Relaxed structures from a DFT study of interstitial H near the interface of Si3N4 on the polar faces of Al0.25Ga0.75N

They can include metastable forms and reference structures, such as a clean host or a free molecule. Learned potentials proposed many of the starting structures, and made any amorphous part.

A periodic cell (Al20Ga55H22N146Si50, charge -1), relaxed in r2SCAN:
293
Lattice="11.4786 0 0 -0.4415 11.4701 0 -0.3003 -0.2072 23.7841" pbc="T T T"
H 7.249 10.339 0.016
N 10.191 1.19 0.477
N 0.039 6.619 0.536
N 9.168 4.395 0.677
N 6.984 1.976 0.776
N 3.825 2.708 0.826
N 0.744 3.511 0.834
N 6.086 5.02 0.756
N 2.118 8.895 0.829
N 10.556 9.676 0.81
N 4.299 11.073 0.778
N 1.629 0.412 0.939
N 3.097 5.802 0.933
N 8.298 7.366 0.91
N 5.238 8.038 0.896
N 7.46 10.422 1
Ga 8.735 2.491 1.239
Ga 10.135 7.851 1.32
Al 9.242 10.963 1.307
Ga 6.527 0.277 1.423
Ga 3.353 0.89 1.43
Al 0.397 1.672 1.353
Ga 5.681 3.186 1.388
Ga 2.574 4.093 1.444
Ga 10.946 4.864 1.392
Ga 7.83 5.566 1.434
Al 4.76 6.265 1.435
Ga 1.786 7.045 1.364
Al 0.833 10.184 1.403
Ga 6.98 8.63 1.529
Ga 3.895 9.325 1.487
N 8.782 2.519 3.245
N 9.22 10.941 3.222
N 0.35 1.758 3.265
N 5.655 3.328 3.346
N 10.958 4.85 3.302
N 10.098 7.846 3.279
N 0.854 10.079 3.312
N 6.52 0.214 3.366
N 3.483 0.961 3.374
N 2.569 4.062 3.391
N 7.819 5.552 3.357
N 4.818 6.336 3.358
N 1.729 7.117 3.358
N 6.941 8.62 3.436
N 3.889 9.326 3.409
Ga 1.677 0.45 3.914
Ga 10.088 1.247 3.936
Ga 6.989 2.022 3.928
Ga 9.196 4.291 3.944
Al 3.035 5.835 3.914
Ga 10.54 9.653 3.921
Ga 3.896 2.761 3.98
Ga 0.799 3.524 3.958
Al 6.08 5.064 3.966
Ga -0.039 6.614 3.983
Ga 8.326 7.35 3.964
Al 5.21 8.087 4.003
Al 2.131 8.861 3.987
Ga 7.448 10.441 3.963
Ga 4.336 11.151 4.027
N 2.989 5.86 5.835
N 1.686 0.474 5.881
N 10.086 1.242 5.884
N 6.978 1.976 5.893
N 3.89 2.768 5.918
N 0.767 3.56 5.908
N 9.247 4.312 5.89
N 6.099 5.062 5.85
N -0.038 6.572 5.931
N 8.33 7.379 5.896
N 5.184 8.153 5.878
N 2.159 8.866 5.884
N 10.528 9.665 5.868
N 7.414 10.473 5.91
N 4.362 11.147 5.973
Al 6.54 0.232 6.529
Ga 0.374 1.754 6.548
Ga 8.751 2.514 6.514
Ga 5.662 3.277 6.536
Ga 2.562 4.067 6.517
Al 10.976 4.817 6.519
Ga 7.872 5.576 6.486
Ga 4.763 6.346 6.505
Al 1.714 7.113 6.488
Ga 10.106 7.889 6.528
Ga 6.97 8.661 6.5
Al 3.885 9.388 6.52
Ga 0.824 10.156 6.542
Ga 9.205 10.93 6.539
Ga 3.447 0.982 6.559
N 6.529 0.246 8.425
N 10.983 4.811 8.412
N 7.832 5.584 8.413
N 1.717 7.123 8.373
N 6.941 8.654 8.437
N 3.913 9.369 8.405
N 3.412 1.03 8.511
N 0.404 1.724 8.507
N 8.743 2.523 8.452
N 5.624 3.32 8.491
N 2.603 4.031 8.471
N 4.811 6.365 8.452
N 10.101 7.931 8.464
N 0.838 10.205 8.503
N 9.208 10.934 8.482
Ga 9.19 4.33 9.031
Al 6.1 5.092 9.015
Ga -0.045 6.624 9.029
Ga 8.31 7.39 9.017
Al 5.214 8.139 9.028
Al 1.702 0.472 9.146
Ga 10.077 1.255 9.11
Ga 6.966 2.02 9.115
Al 3.888 2.783 9.106
Ga 0.835 3.535 9.129
Ga 3.012 5.84 9.082
Ga 2.152 8.885 9.119
Ga 7.42 10.44 9.088
Ga 4.306 11.174 9.08
Ga 10.554 9.713 9.192
N 6.122 5.126 10.878
N -0.021 6.661 10.949
N 8.343 7.421 10.925
N 5.205 8.174 10.91
N 1.648 0.464 11.036
N 10.053 1.315 11.044
N 3.893 2.8 10.999
N 9.181 4.33 10.954
N 2.957 5.869 11.018
N 7.43 10.453 11.028
N 4.257 11.116 11.008
N 7.01 2.024 11.088
N 0.81 3.511 11.121
N 2.185 8.838 11.085
N 10.555 9.765 11.201
Ga 10.963 4.881 11.525
Ga 4.767 6.369 11.532
Al 0.342 1.714 11.636
Al 8.77 2.59 11.594
Ga 5.662 3.359 11.574
Ga 7.856 5.659 11.563
Ga 10.098 7.921 11.615
Ga 6.986 8.65 11.574
Al 3.929 9.349 11.633
Ga 6.454 0.193 11.665
Ga 3.43 1.002 11.719
Al 1.671 7.096 11.677
Ga 2.599 4.083 11.784
Ga 9.13 11.038 11.768
Ga 0.934 10.148 11.864
H 0.248 1.487 13.212
H 3.39 0.992 13.271
N 8.964 2.907 13.403
N 4.823 6.374 13.432
N 5.689 3.833 13.465
N 10.795 5.192 13.452
N 8.068 5.75 13.49
N 1.395 7.157 13.547
N 9.986 7.801 13.508
N 7.003 8.309 13.462
N 5.723 11.167 13.456
N 4.029 8.846 13.589
H 6.602 4.236 13.69
N 2.918 4.335 13.659
N 9.095 -0.078 13.768
N 1.518 9.819 13.823
H 5.566 2.824 13.916
H -0.013 4.519 13.867
Si 9.152 4.536 13.932
Si 8.388 7.397 14.017
H 4.183 9.799 13.956
Si -0.208 6.83 14.12
Si 5.456 7.788 14.053
Si 4.478 4.898 14.156
H 0.44 2.616 14.289
Si 2.38 8.36 14.317
H 9.41 10.923 14.315
Si 5.558 1.064 14.481
Si 7.039 11.04 14.51
Si 8.837 1.646 14.563
N 0.549 3.364 14.987
Si 2.181 3.851 15.114
Si 0.875 10.576 15.136
N 7.323 1.201 15.158
N 1.505 0.77 15.419
N 9.211 4.307 15.6
N 10.657 10.606 15.577
N 3.347 2.668 15.69
N 8.463 7.794 15.735
N 10.098 1.803 15.778
N 5.68 7.625 15.762
N 4.601 0.236 15.858
N 4.659 4.837 15.901
N -0.376 6.765 15.878
N 6.621 10.093 15.862
Si 10.617 3.423 16.014
N 2.81 8.028 16.009
Si -0.112 0.773 16.168
Si 3.033 1.103 16.164
H 9.069 5.103 16.206
N 1.939 5.201 16.266
Si 7.04 8.514 16.343
Si 4.553 3.296 16.746
Si 9.813 7.549 16.761
Si 4.363 7.862 16.767
N 1.288 9.984 16.778
Si 5.257 10.745 16.829
H 6.4 1.95 16.853
Si 0.495 5.709 17.011
Si 3.434 5.334 17.063
Si -0.36 10.161 17.184
N 5.701 2.301 17.518
N 11.063 4.168 17.468
Si 2.518 9.119 17.471
N 4.267 9.456 17.493
H 6.806 6.014 17.709
N 2.599 1.299 17.812
N 10.303 8.875 17.819
N -0.148 0.276 17.897
N 3.535 3.935 18.028
N 9.399 6.399 17.954
N 4.042 6.639 17.965
N 6.852 0.055 18.056
N 7.103 8.69 18.055
H 2.024 0.574 18.211
H 8.767 2.089 18.448
N 0.602 6.701 18.455
Si 7.928 5.96 18.659
Si 2.679 2.694 18.777
Si 7.373 10.302 18.753
Si 10.055 3.843 18.903
Si 5.918 1.239 18.978
N 9.626 2.162 18.991
N 8.35 4.391 19.193
Si 10.564 6.47 19.235
N 2.092 8.806 19.213
Si 10.349 0.644 19.294
N 8.973 10.624 19.392
Si 10.11 9.255 19.518
Si 6.494 8.071 19.606
Si 4.266 6.236 19.681
N 4.971 -0.09 19.816
N 1.291 2.992 19.809
Si 1.601 7.225 19.803
N 10.918 4.932 19.939
N 3.781 2.281 20.006
N 5.422 4.872 20.024
N 2.556 5.811 20.135
N 7.497 6.809 20.129
N 6.383 2.446 20.204
N 9.901 7.728 20.188
N 4.886 7.872 20.156
N 6.628 9.707 20.193
Si 7.104 4.008 20.284
N 2.134 0.28 20.382
Si 1.119 4.612 20.463
N -0.035 9.85 20.487
Si 1.711 10.026 20.452
Si 4.887 3.339 20.603
Si 3.767 0.716 20.651
Si 4.776 9.707 20.661
Si 1.123 1.569 20.902
N 10.98 0.909 21.008
H -0.393 10.67 20.991
Si 8.694 7.335 21.334
N 0.708 7.334 21.426
H 0.173 8.203 21.385
N 3.136 9.845 21.546
Si 7.257 10.058 21.782
N 8.364 0.25 22.025
N 7.345 4.28 22.029
N 0.77 4.799 22.182
N 9.545 5.996 22.225
N 8.205 8.711 22.188
N 4.066 0.919 22.333
N 4.51 3.623 22.265
N 5.527 10.121 22.275
H 7.559 0.794 22.358
Si 9.802 1.232 22.375
N 1.66 2.272 22.392
N 10.1 3.01 22.381
H 5.481 6.121 22.381
Si -0.164 6.213 22.501
Si 8.952 4.376 22.685
Si 5.765 4.729 22.783
Si 4.046 10.808 22.812
Si 3.418 2.394 22.888
Si 0.364 3.324 22.894
H 1.896 8.668 23.591
H 10.202 9.445 23.57
H 7.941 7.328 23.684
H 4.966 7.896 23.659

A periodic cell (Al20Ga55H22N146Si50, charge +1), relaxed in r2SCAN:
293
Lattice="11.4786 0 0 -0.4415 11.4701 0 -0.3003 -0.2072 23.7841" pbc="T T T"
H 7.263 10.315 0.025
N 10.191 1.188 0.479
N 0.036 6.622 0.542
N 9.167 4.395 0.681
N 6.985 1.969 0.78
N 3.83 2.705 0.837
N 0.744 3.511 0.845
N 6.084 5.014 0.763
N 2.121 8.889 0.84
N 10.558 9.672 0.821
N 4.298 11.071 0.783
N 1.631 0.408 0.944
N 3.096 5.795 0.941
N 8.299 7.361 0.92
N 5.239 8.033 0.909
N 7.463 10.414 1.009
Ga 8.734 2.488 1.248
Ga 10.135 7.85 1.332
Al 9.245 10.957 1.317
Ga 6.532 0.27 1.43
Ga 3.353 0.885 1.444
Al 0.4 1.668 1.36
Ga 5.686 3.178 1.401
Ga 10.945 4.862 1.403
Ga 7.83 5.563 1.444
Al 4.758 6.26 1.447
Ga 1.787 7.04 1.374
Al 0.835 10.179 1.413
Ga 2.575 4.089 1.458
Ga 6.982 8.622 1.543
Ga 3.896 9.319 1.498
N 9.224 10.93 3.233
N 0.354 1.747 3.274
N 8.786 2.507 3.254
N 10.961 4.838 3.313
N 10.1 7.836 3.291
N 0.858 10.07 3.324
N 6.523 0.2 3.375
N 3.487 0.948 3.388
N 5.659 3.314 3.358
N 2.572 4.049 3.405
N 7.821 5.54 3.366
N 4.821 6.322 3.37
N 1.732 7.106 3.371
N 3.893 9.314 3.422
N 6.944 8.606 3.451
Ga 1.68 0.438 3.921
Ga 10.094 1.234 3.942
Ga 6.994 2.007 3.933
Ga 9.198 4.28 3.95
Al 3.038 5.823 3.922
Ga 10.544 9.642 3.929
Ga 3.899 2.748 3.988
Ga 0.801 3.511 3.965
Al 6.084 5.05 3.972
Ga -0.036 6.603 3.989
Ga 8.33 7.336 3.972
Al 5.213 8.071 4.012
Al 2.133 8.85 3.995
Ga 7.453 10.427 3.968
Ga 4.34 11.136 4.034
N 2.995 5.84 5.849
N 1.691 0.457 5.896
N 10.096 1.223 5.897
N 6.986 1.953 5.905
N 3.893 2.747 5.933
N 0.772 3.539 5.922
N 9.251 4.295 5.901
N 6.105 5.039 5.859
N -0.033 6.554 5.942
N 8.335 7.356 5.91
N 5.189 8.125 5.893
N 2.161 8.849 5.9
N 10.535 9.648 5.883
N 7.421 10.451 5.921
N 4.366 11.125 5.989
Al 6.546 0.208 6.527
Ga 8.76 2.495 6.51
Ga 5.669 3.256 6.529
Ga 2.566 4.049 6.518
Al 10.98 4.798 6.519
Ga 7.874 5.554 6.491
Ga 4.771 6.316 6.511
Al 1.718 7.091 6.489
Ga 10.112 7.869 6.528
Ga 6.976 8.638 6.497
Al 3.891 9.361 6.52
Ga 0.83 10.142 6.548
Ga 9.21 10.912 6.539
Ga 3.451 0.961 6.559
Ga 0.383 1.734 6.558
N 6.536 0.21 8.436
N 10.99 4.789 8.418
N 7.83 5.554 8.429
N 1.724 7.095 8.381
N 6.946 8.621 8.444
N 3.92 9.326 8.415
N 3.422 1.002 8.532
N 0.418 1.698 8.536
N 8.757 2.499 8.456
N 5.633 3.283 8.493
N 2.609 4.007 8.484
N 4.825 6.314 8.472
N 10.108 7.91 8.473
N 0.847 10.194 8.53
N 9.213 10.913 8.495
Ga 9.198 4.311 9.024
Al 6.11 5.037 9.036
Ga -0.041 6.601 9.024
Ga 8.317 7.358 9.009
Al 5.225 8.087 9.019
Ga 4.309 11.13 9.049
Ga 10.087 1.234 9.107
Ga 6.982 1.993 9.083
Al 3.898 2.761 9.088
Ga 0.839 3.518 9.127
Ga 3.019 5.816 9.082
Ga 2.15 8.855 9.105
Ga 7.431 10.401 9.072
Al 1.718 0.456 9.168
Ga 10.559 9.69 9.184
N 6.133 5.015 10.93
N -0.019 6.643 10.95
N 8.348 7.384 10.922
N 5.215 8.087 10.909
N 3.905 2.775 11.001
N 9.191 4.311 10.95
N 2.963 5.845 11.035
N 7.436 10.403 11.039
N 4.261 11.046 11.005
N 1.705 0.466 11.121
N 10.069 1.295 11.057
N 7.035 1.972 11.065
N 0.815 3.498 11.132
N 2.175 8.807 11.08
N 10.564 9.76 11.215
Ga 10.962 4.869 11.522
Ga 4.783 6.275 11.543
Ga 6.474 0.15 11.569
Al 8.784 2.579 11.574
Ga 5.683 3.252 11.594
Ga 7.866 5.625 11.575
Ga 10.1 7.903 11.602
Ga 6.985 8.592 11.56
Al 3.925 9.254 11.587
Ga 3.505 0.983 11.654
Al 0.347 1.716 11.658
Al 1.665 7.072 11.673
Ga 9.13 11.025 11.744
Ga 2.593 4.067 11.772
Ga 0.946 10.119 11.863
H 0.212 1.515 13.234
H 3.971 1.233 13.314
N 6.061 -0.05 13.406
N 8.916 2.95 13.384
N 5 6.107 13.446
N 10.784 5.201 13.452
N 8.066 5.776 13.495
N 1.385 7.16 13.549
N 9.99 7.821 13.498
N 6.974 8.287 13.454
N 4.054 8.668 13.543
N 5.587 3.185 13.681
N 2.942 4.266 13.652
N 8.976 0.006 13.815
N 1.602 9.854 13.836
H 6.551 3.444 13.922
H -0.031 4.53 13.87
Si 9.136 4.57 13.933
H 4.301 9.608 13.884
Si 8.393 7.417 14.005
Si 5.49 7.607 14.038
Si -0.222 6.838 14.118
Si 4.544 4.66 14.194
Si 5.552 1.387 14.276
H 0.417 2.641 14.287
Si 2.381 8.338 14.317
H 9.272 10.972 14.355
Si 6.914 11.184 14.491
Si 8.785 1.73 14.558
N 0.528 3.375 15.002
N 7.174 1.395 15.096
Si 2.147 3.897 15.105
Si 0.847 10.581 15.117
H 3.824 11.047 15.099
N 1.44 0.795 15.367
N 10.628 10.606 15.55
N 9.186 4.321 15.601
N 4.559 0.345 15.716
N 3.341 2.704 15.686
N 8.461 7.849 15.718
N 10.037 1.829 15.772
N 5.678 7.644 15.753
N 6.57 10.168 15.799
N 4.696 4.798 15.934
N -0.388 6.783 15.872
Si 10.592 3.447 16.027
N 2.798 8.046 16.009
Si -0.186 0.776 16.143
Si 2.871 1.204 16.177
H 9.03 5.114 16.21
N 1.941 5.239 16.244
Si 7.031 8.568 16.299
Si 4.506 3.308 16.818
Si 9.802 7.572 16.756
Si 4.36 7.903 16.75
N 1.275 10.028 16.759
H 6.369 1.98 16.886
Si 5.319 10.802 16.869
Si 0.488 5.735 17.009
Si 3.436 5.371 17.051
Si -0.381 10.181 17.174
N 4.235 9.553 17.394
N 5.592 2.215 17.513
N 11.062 4.189 17.469
Si 2.489 9.147 17.463
H 6.806 6.037 17.688
N 2.512 1.356 17.811
N 10.296 8.895 17.814
N -0.182 0.3 17.865
N 9.393 6.419 17.944
N 4.047 6.677 17.949
N 3.484 3.975 18.042
N 7.067 8.758 18.013
N 6.86 0.101 18.062
H 1.94 0.632 18.221
N 0.6 6.728 18.445
H 8.723 2.124 18.543
Si 7.921 5.977 18.647
Si 2.654 2.731 18.817
Si 7.38 10.333 18.768
Si 10.052 3.869 18.912
Si 5.875 1.251 19.021
N 9.631 2.189 18.996
N 8.344 4.41 19.186
Si 10.56 6.493 19.232
N 2.095 8.832 19.194
Si 10.346 0.669 19.301
N 8.975 10.649 19.386
Si 10.107 9.273 19.518
Si 6.491 8.102 19.584
Si 4.264 6.258 19.68
N 4.96 -0.097 19.809
N 1.295 3.017 19.847
Si 1.596 7.248 19.801
N 10.92 4.958 19.936
N 3.826 2.266 19.954
N 5.414 4.885 20.006
N 2.557 5.84 20.129
N 7.491 6.841 20.103
N 4.88 7.904 20.126
N 6.392 2.468 20.195
N 9.892 7.747 20.182
N 6.632 9.728 20.189
Si 7.106 4.032 20.292
N 2.128 0.303 20.37
Si 1.708 10.046 20.447
Si 1.112 4.642 20.485
N -0.035 9.87 20.468
Si 4.887 3.354 20.605
Si 3.761 0.715 20.659
Si 4.769 9.709 20.674
Si 1.116 1.578 20.928
N 10.979 0.916 21.01
H -0.395 10.684 20.984
Si 8.687 7.349 21.334
N 0.7 7.349 21.418
H 0.161 8.214 21.38
N 3.127 9.862 21.538
Si 7.253 10.072 21.789
N 8.357 0.263 22.025
N 7.34 4.298 22.029
N 0.766 4.815 22.193
N 9.539 6.009 22.22
N 8.198 8.723 22.183
N 4.066 0.928 22.331
N 4.5 3.628 22.258
N 5.519 10.128 22.269
H 7.557 0.802 22.381
Si 9.796 1.24 22.392
N 1.662 2.28 22.407
N 10.102 3.019 22.382
H 5.464 6.121 22.383
Si -0.17 6.228 22.513
Si 8.95 4.385 22.692
Si 5.757 4.733 22.796
Si 4.041 10.815 22.823
Si 3.417 2.398 22.905
Si 0.362 3.335 22.908
H 1.897 8.663 23.603
H 10.209 9.443 23.58
H 7.941 7.317 23.693
H 4.968 7.887 23.672

A periodic cell (Al20Ga55H22N146Si50, net moment 1 μB), relaxed in r2SCAN:
293
Lattice="11.4786 0 0 -0.4415 11.4701 0 -0.3003 -0.2072 23.7841" pbc="T T T"
H 7.252 10.318 0.022
N 10.193 1.193 0.477
N 0.039 6.623 0.542
N 9.171 4.4 0.683
N 6.986 1.973 0.783
N 3.829 2.707 0.838
N 0.746 3.514 0.841
N 6.087 5.02 0.77
N 2.122 8.891 0.838
N 10.558 9.674 0.817
N 4.301 11.073 0.782
N 1.632 0.409 0.943
N 3.098 5.798 0.942
N 8.299 7.364 0.918
N 5.239 8.035 0.908
N 7.461 10.417 1.005
Ga 8.737 2.491 1.243
Ga 10.136 7.85 1.328
Al 9.244 10.961 1.309
Ga 6.531 0.273 1.428
Ga 3.355 0.887 1.439
Al 0.401 1.671 1.355
Ga 5.685 3.182 1.399
Ga 10.948 4.865 1.401
Ga 7.832 5.565 1.446
Al 4.76 6.263 1.449
Ga 1.789 7.041 1.373
Al 0.836 10.181 1.409
Ga 2.576 4.091 1.456
Ga 6.982 8.626 1.541
Ga 3.898 9.323 1.495
N 9.222 10.931 3.227
N 0.354 1.748 3.27
N 8.785 2.509 3.251
N 10.96 4.84 3.311
N 10.098 7.835 3.287
N 0.857 10.069 3.32
N 6.522 0.201 3.374
N 3.487 0.948 3.384
N 5.658 3.315 3.357
N 2.573 4.05 3.402
N 7.821 5.541 3.368
N 4.82 6.323 3.37
N 1.732 7.105 3.369
N 6.943 8.607 3.449
N 3.893 9.314 3.419
Ga 1.68 0.438 3.918
Ga 10.092 1.235 3.937
Ga 6.993 2.008 3.933
Ga 9.198 4.28 3.95
Al 3.038 5.822 3.924
Ga 10.542 9.642 3.923
Ga 3.898 2.747 3.988
Ga 0.801 3.512 3.963
Al 6.082 5.051 3.973
Ga -0.037 6.603 3.989
Ga 8.328 7.337 3.974
Al 5.211 8.072 4.013
Al 2.133 8.848 3.993
Ga 7.45 10.429 3.968
Ga 4.339 11.137 4.035
N 2.994 5.836 5.849
N 1.69 0.454 5.89
N 10.09 1.222 5.888
N 6.982 1.953 5.904
N 3.891 2.743 5.93
N 0.772 3.541 5.916
N 9.248 4.295 5.899
N 6.101 5.038 5.858
N -0.035 6.553 5.939
N 8.331 7.355 5.909
N 5.186 8.125 5.893
N 2.161 8.844 5.894
N 10.53 9.644 5.873
N 7.416 10.451 5.922
N 4.365 11.123 5.987
Al 6.542 0.21 6.534
Ga 0.379 1.735 6.549
Ga 8.757 2.495 6.511
Ga 5.663 3.255 6.535
Ga 2.566 4.043 6.527
Al 10.979 4.796 6.52
Ga 7.869 5.552 6.494
Ga 4.768 6.315 6.518
Al 1.717 7.087 6.49
Ga 10.108 7.868 6.529
Ga 6.971 8.637 6.502
Al 3.888 9.361 6.526
Ga 0.826 10.136 6.539
Ga 9.209 10.911 6.536
Ga 3.45 0.958 6.567
N 6.534 0.216 8.443
N 10.99 4.785 8.415
N 7.822 5.551 8.429
N 1.722 7.085 8.38
N 6.939 8.62 8.447
N 3.914 9.326 8.418
N 3.418 0.993 8.531
N 0.409 1.7 8.513
N 8.754 2.501 8.453
N 5.625 3.283 8.492
N 2.61 3.995 8.488
N 4.82 6.314 8.476
N 10.1 7.905 8.471
N 0.839 10.178 8.506
N 9.212 10.91 8.488
Ga 9.197 4.312 9.025
Al 6.101 5.033 9.05
Ga -0.044 6.596 9.025
Ga 8.31 7.354 9.014
Al 5.215 8.087 9.031
Al 1.701 0.444 9.149
Ga 10.086 1.232 9.104
Ga 6.977 2.008 9.088
Al 3.897 2.747 9.122
Ga 0.839 3.509 9.134
Ga 3.016 5.803 9.094
Ga 2.142 8.848 9.105
Ga 7.431 10.4 9.07
Ga 4.302 11.13 9.077
Ga 10.557 9.686 9.187
N 9.191 4.318 10.947
N 6.127 5.017 10.936
N -0.025 6.636 10.948
N 8.336 7.382 10.924
N 5.201 8.087 10.921
N 1.628 0.428 11.044
N 10.055 1.293 11.049
N 3.913 2.76 11.019
N 2.959 5.832 11.04
N 7.439 10.407 11.036
N 4.286 11.04 11.033
N 7.039 1.999 11.071
N 0.815 3.486 11.135
N 2.164 8.796 11.078
N 10.549 9.74 11.208
Ga 6.496 0.195 11.509
Ga 10.967 4.859 11.524
Al 0.344 1.693 11.649
Al 8.791 2.587 11.574
Ga 7.854 5.623 11.582
Ga 4.776 6.273 11.557
Ga 10.092 7.892 11.604
Ga 6.977 8.594 11.562
Al 3.904 9.255 11.587
Ga 5.669 3.26 11.667
Al 1.661 7.056 11.674
Ga 9.137 11.019 11.744
Ga 3.412 0.96 11.78
Ga 2.609 4.039 11.796
Ga 0.934 10.118 11.865
H 0.21 1.479 13.227
N 6.145 -0.041 13.418
N 8.964 2.955 13.374
H 4.991 10.72 13.354
N 10.792 5.196 13.453
N 8.071 5.775 13.5
N 4.979 6.158 13.454
N 1.383 7.12 13.547
N 9.987 7.814 13.5
N 6.975 8.298 13.456
H 4.176 1.364 13.563
N 4.035 8.707 13.579
N 5.67 3.314 13.701
N 2.977 4.267 13.668
N 9.021 0 13.823
N 1.548 9.798 13.829
H 6.626 3.6 13.926
H -0.016 4.529 13.871
Si 9.151 4.571 13.932
Si 8.389 7.42 14.01
Si -0.225 6.83 14.119
Si 5.485 7.638 14.054
H 4.116 9.568 14.133
Si 4.582 4.688 14.207
H 0.452 2.636 14.294
Si 2.347 8.308 14.328
Si 5.469 1.407 14.434
H 9.339 10.982 14.354
Si 8.833 1.738 14.549
Si 6.989 11.195 14.561
N 0.563 3.373 15.003
N 7.221 1.397 15.059
Si 2.193 3.876 15.122
Si 0.892 10.591 15.121
N 1.529 0.792 15.389
N 10.665 10.641 15.542
N 9.206 4.316 15.598
N 3.394 2.708 15.72
N 8.462 7.854 15.721
N 4.654 0.391 15.825
N 10.085 1.831 15.767
N 5.684 7.656 15.765
N 6.575 10.169 15.816
N -0.384 6.783 15.873
Si 10.62 3.449 16.023
N 4.703 4.837 15.952
N 2.802 8.034 16.013
Si -0.105 0.803 16.139
Si 3.032 1.146 16.168
H 9.042 5.103 16.212
N 1.949 5.233 16.253
Si 7.034 8.576 16.315
Si 4.551 3.34 16.843
Si 9.805 7.577 16.756
Si 4.363 7.905 16.764
N 1.28 10.01 16.765
Si 5.248 10.837 16.825
H 6.421 2.043 16.923
Si 0.499 5.737 17.008
Si 3.438 5.378 17.062
Si -0.372 10.193 17.162
N 4.243 9.534 17.427
N 11.069 4.197 17.47
Si 2.501 9.146 17.469
N 5.707 2.355 17.585
H 6.807 6.038 17.699
N 2.578 1.343 17.806
N 10.296 8.908 17.803
N -0.154 0.311 17.868
N 9.395 6.424 17.945
N 4.045 6.684 17.965
N 7.086 8.754 18.025
N 6.858 0.108 18.05
N 3.499 3.99 18.062
H 2 0.618 18.203
N 0.605 6.733 18.446
H 8.739 2.127 18.513
Si 7.926 5.982 18.654
Si 2.668 2.724 18.8
Si 7.375 10.347 18.755
Si 10.058 3.874 18.91
Si 5.92 1.269 19.02
N 9.636 2.195 18.989
N 8.35 4.417 19.199
Si 10.565 6.499 19.229
N 2.098 8.834 19.205
Si 10.357 0.675 19.287
N 8.979 10.659 19.376
Si 10.11 9.284 19.508
Si 6.498 8.111 19.587
Si 4.268 6.264 19.686
N 4.977 -0.072 19.818
N 1.292 3.017 19.829
Si 1.6 7.253 19.805
N 10.925 4.965 19.936
N 3.806 2.294 19.991
N 5.422 4.894 20.027
N 2.559 5.845 20.139
N 7.498 6.848 20.111
N 4.89 7.909 20.139
N 6.397 2.469 20.24
N 9.9 7.757 20.177
N 6.637 9.739 20.187
Si 7.107 4.038 20.3
N 2.138 0.307 20.376
Si 1.713 10.052 20.448
Si 1.12 4.641 20.476
N -0.032 9.877 20.468
Si 4.891 3.361 20.619
Si 3.771 0.733 20.657
Si 4.779 9.725 20.668
Si 1.123 1.586 20.916
N 10.983 0.926 21.005
H -0.393 10.693 20.98
Si 8.695 7.361 21.33
N 0.703 7.357 21.425
H 0.163 8.222 21.383
N 3.136 9.867 21.54
Si 7.26 10.082 21.784
N 8.364 0.272 22.02
N 7.345 4.314 22.04
N 0.77 4.818 22.189
N 9.545 6.018 22.222
N 8.208 8.735 22.184
N 4.07 0.934 22.337
N 4.504 3.64 22.275
N 5.528 10.138 22.272
H 7.559 0.816 22.357
Si 9.803 1.248 22.379
N 1.664 2.287 22.401
N 10.103 3.027 22.382
H 5.47 6.135 22.398
Si -0.165 6.232 22.507
Si 8.954 4.396 22.693
Si 5.761 4.744 22.801
Si 4.047 10.82 22.818
Si 3.419 2.405 22.902
Si 0.366 3.34 22.902
H 1.899 8.663 23.6
H 10.205 9.443 23.576
H 7.941 7.317 23.691
H 4.968 7.887 23.671
